Relaxed structures: Fm-3m Ar(100) on R-3m B6O(10-11)

5 cells of Ar(100) on 3 of B6O(10-11), with [001] along [1-210]; the film is strained by +3.8% and +1.3% in the plane and −3.6% along its normal. The learned potential PET-MAD placed the film on the substrate, for up to three pairs of terminations. DFT then relaxed up to 6 Å on each side of the interface, with the rest of the substrate held and the rest of the film rigid, and the same atoms of each slab alone.

The interface (Ar35B144O24), relaxed in r2SCAN+rVV10:
203
Lattice="-2.8132 4.5773 0 -9.7649 -9.1546 0 0 0 48" pbc="T T F"
O -11.926 -4.178 6.518
O -6.795 -4.178 6.518
O -4.478 0.4 6.518
B -9.835 -6.045 6.829
B -8.886 -2.31 6.823
B -3.755 -2.31 6.823
B -7.518 -1.468 6.829
B -2.387 -1.468 6.829
B -1.438 2.268 6.823
B -9.738 -7.734 7.236
B -11.298 -5.198 7.235
B -6.167 -5.198 7.235
B -7.421 -3.157 7.236
B -3.85 -0.62 7.235
B -5.104 1.421 7.236
B -7.118 -6.476 8.133
B -8.778 -6.448 8.121
B -9.718 -4.92 8.122
B -8.993 -3.427 8.133
B -3.862 -3.427 8.133
B -6.461 -1.87 8.121
B -4.801 -1.899 8.133
B -7.401 -0.343 8.122
B -2.271 -0.343 8.122
B -1.545 1.151 8.133
B -4.144 2.707 8.121
B -2.483 2.679 8.133
B -9.788 -7.677 9.007
B -11.271 -5.266 9.007
B -6.14 -5.266 9.007
B -7.471 -3.1 9.007
B -3.823 -0.689 9.007
B -5.154 1.477 9.007
B -9.775 -6.008 9.526
B -7.457 -1.43 9.526
B -2.327 -1.43 9.526
B -8.978 -2.364 9.563
B -3.848 -2.364 9.563
B -1.53 2.213 9.563
O -11.898 -4.16 9.774
O -6.768 -4.16 9.774
O -4.45 0.417 9.774
O -9.133 -5.613 10.815
O -6.816 -1.036 10.815
O -1.685 -1.036 10.815
B -9.72 -2.821 11.01
B -4.589 -2.82 11.01
B -2.272 1.757 11.01
B -11.259 -3.767 11.051
B -6.129 -3.767 11.051
B -3.811 0.811 11.051
B -8.424 -6.673 11.584
B -9.759 -4.502 11.584
B -6.107 -2.096 11.584
B -7.441 0.076 11.584
B -2.311 0.076 11.584
B -3.79 2.481 11.584
B -9.417 -7.896 12.47
B -6.906 -6.353 12.451
B -11.298 -4.835 12.47
B -6.168 -4.835 12.47
B -8.787 -3.292 12.451
B -7.1 -3.319 12.47
B -3.657 -3.292 12.451
B -4.589 -1.776 12.451
B -3.85 -0.258 12.47
B -4.783 1.258 12.47
B -1.34 1.285 12.451
B -2.272 2.802 12.451
B -8.446 -6.687 13.337
B -9.781 -4.515 13.337
B -6.129 -2.11 13.337
B -7.463 0.062 13.337
B -2.333 0.062 13.337
B -3.811 2.468 13.337
B -11.298 -3.791 13.912
B -6.168 -3.791 13.912
B -9.759 -2.844 13.87
B -4.628 -2.845 13.87
B -3.85 0.787 13.912
B -2.311 1.733 13.87
O -9.071 -5.575 14.106
O -6.754 -0.998 14.106
O -1.624 -0.998 14.106
O -9.133 -2.46 15.165
O -4.003 -2.46 15.165
O -1.685 2.117 15.165
B -8.446 -5.191 15.401
B -12.037 -4.245 15.36
B -6.906 -4.245 15.36
B -6.129 -0.613 15.401
B -0.998 -0.613 15.401
B -4.589 0.333 15.36
B -6.946 -5.926 15.934
B -8.424 -3.52 15.934
B -4.628 -1.348 15.934
B -6.107 1.057 15.934
B -0.976 1.057 15.934
B -2.311 3.229 15.934
B -9.224 -7.777 16.801
B -8.485 -6.26 16.82
B -11.105 -4.716 16.801
B -9.417 -4.743 16.82
B -5.974 -4.716 16.801
B -6.906 -3.2 16.801
B -6.168 -1.682 16.82
B -7.1 -0.166 16.82
B -1.969 -0.166 16.82
B -3.657 -0.139 16.801
B -4.589 1.377 16.801
B -3.85 2.895 16.82
B -6.967 -5.939 17.687
B -8.446 -3.534 17.687
B -4.65 -1.362 17.687
B -6.129 1.044 17.687
B -0.998 1.044 17.687
B -2.333 3.215 17.687
B -12.076 -4.269 18.22
B -6.946 -4.269 18.22
B -4.628 0.309 18.22
B -8.485 -5.215 18.262
B -6.168 -0.637 18.262
B -1.037 -0.637 18.262
O -9.071 -2.422 18.456
O -3.941 -2.422 18.456
O -1.624 2.155 18.456
O -11.44 -3.879 19.496
O -6.311 -3.88 19.497
O -3.992 0.698 19.495
B -9.218 -5.667 19.722
B -6.901 -1.09 19.724
B -1.771 -1.089 19.721
B -10.763 -6.616 19.752
B -8.444 -2.038 19.751
B -3.315 -2.038 19.753
B -9.252 -7.364 20.283
B -10.749 -4.932 20.282
B -5.619 -4.931 20.284
B -6.935 -2.788 20.284
B -3.301 -0.354 20.283
B -4.617 1.79 20.283
B -8.287 -6.154 21.152
B -6.6 -6.157 21.17
B -9.234 -4.621 21.155
B -8.473 -3.109 21.173
B -3.341 -3.11 21.172
B -5.973 -1.578 21.158
B -4.283 -1.578 21.171
B -6.917 -0.044 21.159
B -1.786 -0.045 21.158
B -1.023 1.469 21.174
B -3.656 3.001 21.155
B -1.968 3 21.17
B -9.228 -7.428 22.066
B -10.796 -4.883 22.064
B -5.666 -4.886 22.066
B -6.916 -2.851 22.067
B -3.346 -0.307 22.065
B -4.595 1.728 22.066
B -9.325 -5.733 22.441
B -7.01 -1.158 22.45
B -10.698 -6.577 22.453
B -8.381 -2 22.457
B -3.246 -1.997 22.451
B -1.874 -1.154 22.452
O -11.409 -3.861 22.803
O -6.284 -3.865 22.802
O -3.963 0.714 22.8
Ar -4.978 -1.806 25.22
Ar -1.081 0.656 25.192
Ar -8.82 -4.49 25.255
Ar -8.309 -0.822 25.931
Ar -4.382 1.76 25.856
Ar -11.538 -5.871 27.976
Ar -7.932 -6.854 28.239
Ar -2.656 -0.413 28.338
Ar -7.076 -3.199 28.363
Ar -6.279 0.466 28.481
Ar -10.162 -8.218 30.875
Ar -9.334 -4.556 30.875
Ar -4.865 -1.81 30.875
Ar -8.506 -0.894 30.875
Ar -4.038 1.852 30.875
Ar -7.927 -6.845 33.369
Ar -11.568 -5.929 33.369
Ar -7.1 -3.183 33.369
Ar -2.631 -0.437 33.369
Ar -6.272 0.479 33.369
Ar -10.162 -8.218 35.863
Ar -9.334 -4.556 35.863
Ar -4.865 -1.81 35.863
Ar -8.506 -0.894 35.863
Ar -4.038 1.852 35.863
Ar -7.947 -6.852 38.487
Ar -11.588 -5.937 38.487
Ar -7.12 -3.19 38.487
Ar -2.651 -0.444 38.487
Ar -6.292 0.472 38.487
Ar -10.196 -8.22 41.148
Ar -9.368 -4.558 41.148
Ar -4.899 -1.812 41.148
Ar -8.54 -0.896 41.148
Ar -4.072 1.85 41.148

The strained slab of Fm-3m Ar(100) alone (Ar35), relaxed in r2SCAN+rVV10:
35
Lattice="-2.8132 4.5773 0 -9.7649 -9.1546 0 0 0 28.8" pbc="T T F"
Ar -10.184 -8.253 6.641
Ar -9.348 -4.585 6.633
Ar -4.877 -1.843 6.624
Ar -8.52 -0.931 6.63
Ar -4.053 1.83 6.635
Ar -7.932 -6.889 9.297
Ar -11.561 -5.959 9.297
Ar -7.093 -3.229 9.293
Ar -2.626 -0.473 9.287
Ar -6.271 0.439 9.295
Ar -10.131 -8.248 11.903
Ar -9.303 -4.586 11.903
Ar -4.835 -1.84 11.903
Ar -8.476 -0.924 11.903
Ar -4.007 1.822 11.903
Ar -7.897 -6.875 14.397
Ar -11.538 -5.959 14.397
Ar -7.069 -3.213 14.397
Ar -2.6 -0.467 14.397
Ar -6.241 0.449 14.397
Ar -10.131 -8.248 16.891
Ar -9.303 -4.586 16.891
Ar -4.835 -1.84 16.891
Ar -8.476 -0.924 16.891
Ar -4.007 1.822 16.891
Ar -7.917 -6.882 19.515
Ar -11.558 -5.967 19.515
Ar -7.089 -3.22 19.515
Ar -2.621 -0.474 19.515
Ar -6.261 0.441 19.515
Ar -10.165 -8.25 22.176
Ar -9.337 -4.588 22.176
Ar -4.869 -1.842 22.176
Ar -8.51 -0.926 22.176
Ar -4.041 1.82 22.176
